Relaxed structures from a DFT study of Zn in place of Al at the 180° domain wall on (10-10) in wurtzite AlN

They can include metastable forms and reference structures, such as a clean host or a free molecule. Learned potentials proposed many of the starting structures, and made any amorphous part.

The defect with the wall at one place (Al107N108Zn, charge -1), relaxed in r2SCAN+rVV10:
216
Lattice="9.9454 0 0 0 9.3111 0 -0.0006 1.5534 24.2525" pbc="T T T"
N 2.722 2.242 0.939
Al 4.642 2.242 0.948
N 7.694 2.242 0.938
Al 9.614 2.241 0.947
N 2.722 5.346 0.939
Al 4.642 5.346 0.948
N 7.694 5.346 0.938
Al 9.614 5.346 0.947
N 2.722 8.449 0.94
Al 4.642 8.45 0.949
N 7.694 8.449 0.939
Al 9.614 8.449 0.948
N 0.252 0.69 1.812
Al 2.14 0.69 1.806
N 5.224 0.69 1.813
Al 7.112 0.69 1.805
N 0.252 3.794 1.808
Al 2.14 3.794 1.804
N 5.224 3.794 1.812
Al 7.112 3.794 1.803
N 0.252 6.898 1.812
Al 2.14 6.898 1.806
N 5.224 6.898 1.814
Al 7.112 6.898 1.805
N 2.729 0.69 3.6
Al 4.624 0.69 3.612
N 7.702 0.69 3.599
Al 9.598 0.69 3.61
N 2.73 3.794 3.597
Al 4.624 3.794 3.61
N 7.701 3.794 3.596
Al 9.597 3.794 3.605
N 2.73 6.898 3.6
Al 4.624 6.898 3.612
N 7.702 6.898 3.599
Al 9.598 6.898 3.61
N 0.243 2.245 4.487
Al 2.142 2.243 4.499
N 5.216 2.243 4.494
Al 7.114 2.243 4.498
N 0.243 5.343 4.487
Al 2.142 5.345 4.499
N 5.216 5.345 4.494
Al 7.114 5.345 4.498
N 0.243 8.45 4.491
Al 2.141 8.45 4.502
N 5.216 8.45 4.495
Al 7.115 8.45 4.5
N 2.731 2.244 6.283
Al 4.627 2.243 6.295
N 7.7 2.245 6.282
Al 9.598 2.246 6.287
N 2.731 5.345 6.283
Al 4.627 5.346 6.295
N 7.7 5.343 6.282
Al 9.598 5.342 6.287
N 2.729 8.45 6.287
Al 4.627 8.45 6.297
N 7.704 8.45 6.284
Al 9.603 8.45 6.296
N 0.242 0.702 7.16
Al 2.136 0.692 7.191
N 5.219 0.692 7.177
Al 7.117 0.691 7.188
N 0.243 3.794 7.177
Al 2.141 3.794 7.188
N 5.216 3.794 7.183
Al 7.114 3.794 7.189
N 0.242 6.886 7.16
Al 2.136 6.896 7.191
N 5.219 6.896 7.177
Al 7.117 6.897 7.188
N 2.74 0.701 8.969
Al 4.628 0.693 8.981
N 7.701 0.692 8.969
Al 9.606 0.683 8.975
N 2.73 3.794 8.973
Al 4.628 3.794 8.986
N 7.702 3.794 8.972
Al 9.603 3.794 8.983
N 2.74 6.888 8.969
Al 4.628 6.896 8.981
N 7.701 6.896 8.968
Al 9.606 6.906 8.975
N 0.286 8.45 9.749
N 0.241 2.244 9.866
Al 2.136 2.241 9.871
N 5.22 2.244 9.873
Al 7.116 2.239 9.871
N 0.241 5.345 9.866
Al 2.136 5.348 9.871
N 5.22 5.345 9.873
Al 7.116 5.35 9.871
Al 2.135 8.45 9.866
N 5.202 8.45 9.857
Al 7.105 8.45 9.874
N 2.743 2.249 11.658
Al 4.622 2.245 11.677
N 7.704 2.244 11.661
Al 9.598 2.236 11.679
N 2.743 5.34 11.658
Al 4.622 5.344 11.677
N 7.703 5.345 11.661
Al 9.598 5.352 11.679
Al 4.638 8.45 11.676
N 7.572 8.45 11.658
N 2.745 8.45 11.661
Zn 9.583 8.45 11.667
N 0.225 3.794 12.535
Al 2.14 3.795 12.524
N 5.211 3.795 12.543
Al 7.132 3.795 12.528
Al 2.14 6.897 12.532
Al 7.12 6.903 12.528
Al 2.14 10.003 12.532
Al 7.12 9.997 12.528
N 0.265 6.808 12.591
N 5.189 6.886 12.552
N 5.189 10.014 12.552
N 0.265 10.092 12.592
Al 0.329 3.795 14.408
N 2.252 3.795 14.412
Al 5.312 3.795 14.415
N 7.232 3.795 14.415
Al 0.345 6.89 14.42
N 2.276 6.902 14.43
Al 5.301 6.895 14.417
N 7.222 6.895 14.418
Al 0.346 10.011 14.42
N 2.276 9.999 14.43
Al 5.301 10.005 14.417
N 7.222 10.005 14.418
Al 2.839 2.244 15.272
N 4.728 2.249 15.297
Al 7.815 2.241 15.272
N 9.7 2.25 15.309
Al 2.838 5.345 15.272
N 4.728 5.341 15.297
Al 7.815 5.348 15.273
N 9.7 5.34 15.309
Al 2.846 8.45 15.279
N 4.734 8.45 15.299
Al 7.816 8.45 15.263
N 9.703 8.45 15.297
Al 0.355 2.246 17.084
N 2.251 2.245 17.085
Al 5.328 2.244 17.08
N 7.222 2.244 17.082
Al 0.355 5.344 17.084
N 2.251 5.344 17.085
Al 5.327 5.346 17.08
N 7.222 5.346 17.082
Al 0.355 8.451 17.078
N 2.251 8.45 17.088
Al 5.332 8.451 17.079
N 7.226 8.45 17.079
Al 2.839 3.795 17.969
N 4.737 3.795 17.98
Al 7.811 3.795 17.967
N 9.709 3.795 17.987
Al 2.838 6.898 17.967
N 4.737 6.898 17.977
Al 7.812 6.899 17.965
N 9.71 6.898 17.98
Al 2.838 10.003 17.967
N 4.738 10.003 17.977
Al 7.812 10.002 17.964
N 9.71 10.003 17.98
Al 0.352 3.795 19.769
N 2.251 3.795 19.77
Al 5.324 3.795 19.766
N 7.223 3.795 19.769
Al 0.352 6.899 19.765
N 2.251 6.898 19.769
Al 5.324 6.899 19.764
N 7.223 6.899 19.767
Al 0.352 10.002 19.765
N 2.251 10.003 19.769
Al 5.325 10.003 19.764
N 7.223 10.003 19.766
Al 2.841 2.243 20.653
N 4.737 2.243 20.663
Al 7.814 2.243 20.652
N 9.709 2.242 20.665
Al 2.841 5.347 20.653
N 4.737 5.347 20.663
Al 7.814 5.347 20.651
N 9.709 5.348 20.665
Al 2.841 8.451 20.652
N 4.737 8.451 20.662
Al 7.814 8.451 20.651
N 9.709 8.451 20.663
N 2.241 2.243 22.45
N 7.213 2.243 22.448
N 2.241 5.347 22.45
N 7.213 5.347 22.448
N 2.241 8.451 22.449
N 7.213 8.451 22.448
Al 0.353 2.243 22.459
Al 5.326 2.243 22.458
Al 0.353 5.348 22.459
Al 5.326 5.347 22.458
Al 0.353 8.451 22.458
Al 5.326 8.451 22.458
Al 2.824 3.795 23.316
N 4.743 3.795 23.323
Al 7.796 3.795 23.314
N 9.716 3.795 23.322
Al 2.823 6.899 23.315
N 4.743 6.899 23.322
Al 7.796 6.899 23.314
N 9.716 6.9 23.322
Al 2.823 10.002 23.316
N 4.743 10.002 23.323
Al 7.796 10.002 23.315
N 9.716 10.002 23.323

The defect with the wall at one place (Al107N108Zn, charge -1), relaxed in r2SCAN+rVV10:
216
Lattice="9.9454 0 0 0 9.3111 0 -0.0006 1.5534 24.2525" pbc="T T T"
N 2.722 2.242 0.939
Al 4.641 2.242 0.948
N 7.694 2.242 0.939
Al 9.614 2.241 0.947
N 2.722 5.346 0.939
Al 4.641 5.346 0.948
N 7.694 5.346 0.939
Al 9.614 5.346 0.947
N 2.722 8.449 0.94
Al 4.641 8.449 0.948
N 7.694 8.449 0.939
Al 9.614 8.449 0.948
N 0.252 0.69 1.812
Al 2.14 0.69 1.806
N 5.224 0.69 1.813
Al 7.113 0.69 1.806
N 0.252 3.794 1.809
Al 2.14 3.794 1.804
N 5.224 3.794 1.812
Al 7.112 3.794 1.804
N 0.252 6.897 1.812
Al 2.14 6.898 1.806
N 5.224 6.898 1.813
Al 7.112 6.898 1.806
N 2.731 0.69 3.6
Al 4.626 0.69 3.612
N 7.703 0.69 3.599
Al 9.599 0.69 3.611
N 2.731 3.794 3.597
Al 4.625 3.794 3.61
N 7.703 3.794 3.597
Al 9.598 3.794 3.606
N 2.731 6.898 3.6
Al 4.626 6.898 3.612
N 7.703 6.898 3.599
Al 9.599 6.898 3.611
N 0.245 2.245 4.488
Al 2.144 2.243 4.5
N 5.218 2.243 4.494
Al 7.116 2.243 4.499
N 0.245 5.343 4.488
Al 2.143 5.345 4.5
N 5.218 5.345 4.494
Al 7.116 5.345 4.499
N 0.245 8.45 4.492
Al 2.143 8.45 4.502
N 5.218 8.45 4.495
Al 7.117 8.45 4.501
N 2.734 2.243 6.284
Al 4.63 2.243 6.295
N 7.704 2.245 6.283
Al 9.602 2.246 6.289
N 2.734 5.345 6.284
Al 4.63 5.346 6.295
N 7.704 5.343 6.283
Al 9.602 5.342 6.289
N 2.732 8.45 6.288
Al 4.63 8.45 6.297
N 7.707 8.45 6.285
Al 9.606 8.45 6.297
N 0.245 0.702 7.163
Al 2.14 0.692 7.193
N 5.223 0.692 7.178
Al 7.121 0.691 7.19
N 0.247 3.794 7.179
Al 2.145 3.794 7.19
N 5.22 3.794 7.183
Al 7.118 3.794 7.191
N 0.245 6.886 7.163
Al 2.14 6.896 7.193
N 5.223 6.896 7.178
Al 7.121 6.897 7.19
N 2.743 0.7 8.97
Al 4.631 0.693 8.979
N 7.706 0.692 8.97
Al 9.61 0.682 8.977
N 2.735 3.794 8.973
Al 4.633 3.794 8.985
N 7.708 3.794 8.974
Al 9.607 3.794 8.984
N 2.744 6.888 8.97
Al 4.631 6.896 8.979
N 7.706 6.897 8.97
Al 9.61 6.906 8.977
N 0.289 8.45 9.755
N 0.247 2.243 9.869
Al 2.144 2.241 9.877
N 5.226 2.244 9.872
Al 7.124 2.238 9.878
N 0.247 5.345 9.869
Al 2.144 5.348 9.877
N 5.226 5.345 9.872
Al 7.125 5.35 9.878
Al 2.141 8.45 9.873
N 5.207 8.45 9.855
Al 7.112 8.45 9.879
N 2.743 2.249 11.661
Al 4.632 2.245 11.67
N 7.704 2.243 11.666
Al 9.611 2.234 11.677
N 2.743 5.34 11.661
Al 4.632 5.343 11.67
N 7.704 5.346 11.666
Al 9.611 5.354 11.677
Al 4.653 8.45 11.669
N 7.564 8.45 11.666
N 2.749 8.45 11.666
Zn 9.588 8.45 11.667
N 0.242 3.794 12.562
Al 2.132 3.795 12.551
N 5.224 3.794 12.568
Al 7.12 3.795 12.554
N 0.287 6.806 12.623
Al 2.137 6.898 12.557
N 5.205 6.884 12.575
Al 7.107 6.902 12.554
Al 2.137 10.003 12.557
N 5.205 10.016 12.575
Al 7.107 9.998 12.554
N 0.287 10.094 12.623
N 2.735 3.795 14.355
Al 4.625 3.795 14.36
N 7.713 3.795 14.355
Al 9.604 3.795 14.358
N 2.745 6.899 14.368
Al 4.625 6.896 14.364
N 7.71 6.896 14.358
Al 9.605 6.892 14.354
N 2.745 10.002 14.368
Al 4.625 10.004 14.364
N 7.71 10.005 14.358
Al 9.605 10.009 14.354
Al 2.144 2.241 15.217
N 5.21 2.247 15.234
Al 7.131 2.243 15.217
Al 2.144 5.349 15.217
N 5.21 5.343 15.234
Al 7.131 5.347 15.217
N 0.23 8.45 15.238
Al 2.149 8.45 15.216
N 5.214 8.45 15.231
Al 7.134 8.45 15.212
N 0.227 2.25 15.253
N 0.227 5.339 15.253
Al 0.334 2.246 17.112
N 2.255 2.244 17.108
Al 5.308 2.244 17.102
N 7.227 2.244 17.107
Al 0.334 5.344 17.112
N 2.255 5.346 17.108
Al 5.308 5.346 17.102
N 7.227 5.346 17.107
Al 0.332 8.451 17.103
N 2.252 8.45 17.108
Al 5.31 8.451 17.099
N 7.229 8.45 17.104
Al 2.837 3.795 17.961
N 4.725 3.795 17.981
Al 7.81 3.795 17.962
N 9.696 3.795 17.991
Al 2.837 6.899 17.959
N 4.726 6.899 17.978
Al 7.81 6.899 17.959
N 9.697 6.899 17.984
Al 2.837 10.002 17.958
N 4.726 10.002 17.978
Al 7.81 10.002 17.959
N 9.697 10.002 17.984
Al 0.35 3.795 19.774
N 2.247 3.795 19.769
Al 5.322 3.795 19.768
N 7.218 3.795 19.768
Al 0.35 6.899 19.77
N 2.247 6.899 19.767
Al 5.322 6.899 19.766
N 7.219 6.899 19.767
Al 0.35 10.002 19.77
N 2.247 10.003 19.767
Al 5.322 10.002 19.766
N 7.219 10.002 19.766
Al 7.809 5.347 20.65
Al 2.837 8.451 20.649
Al 7.809 8.451 20.649
Al 2.837 2.243 20.65
N 4.733 2.243 20.662
Al 7.809 2.243 20.65
N 9.705 2.242 20.665
Al 2.837 5.347 20.65
N 4.733 5.348 20.662
N 9.705 5.348 20.665
N 4.733 8.451 20.661
N 9.705 8.451 20.664
N 2.239 2.243 22.449
N 7.211 2.243 22.449
N 2.239 5.347 22.449
N 7.211 5.347 22.449
N 2.239 8.451 22.448
N 7.211 8.451 22.448
Al 0.351 2.243 22.46
Al 5.324 2.243 22.458
Al 0.351 5.348 22.46
Al 5.324 5.347 22.458
Al 0.351 8.451 22.459
Al 5.323 8.451 22.457
Al 2.822 3.795 23.314
N 4.741 3.795 23.321
Al 7.794 3.795 23.314
N 9.714 3.795 23.322
Al 2.822 6.899 23.315
N 4.742 6.899 23.322
Al 7.794 6.899 23.314
N 9.714 6.899 23.322
Al 2.822 10.003 23.315
N 4.741 10.003 23.322
Al 7.794 10.002 23.315
N 9.714 10.002 23.323
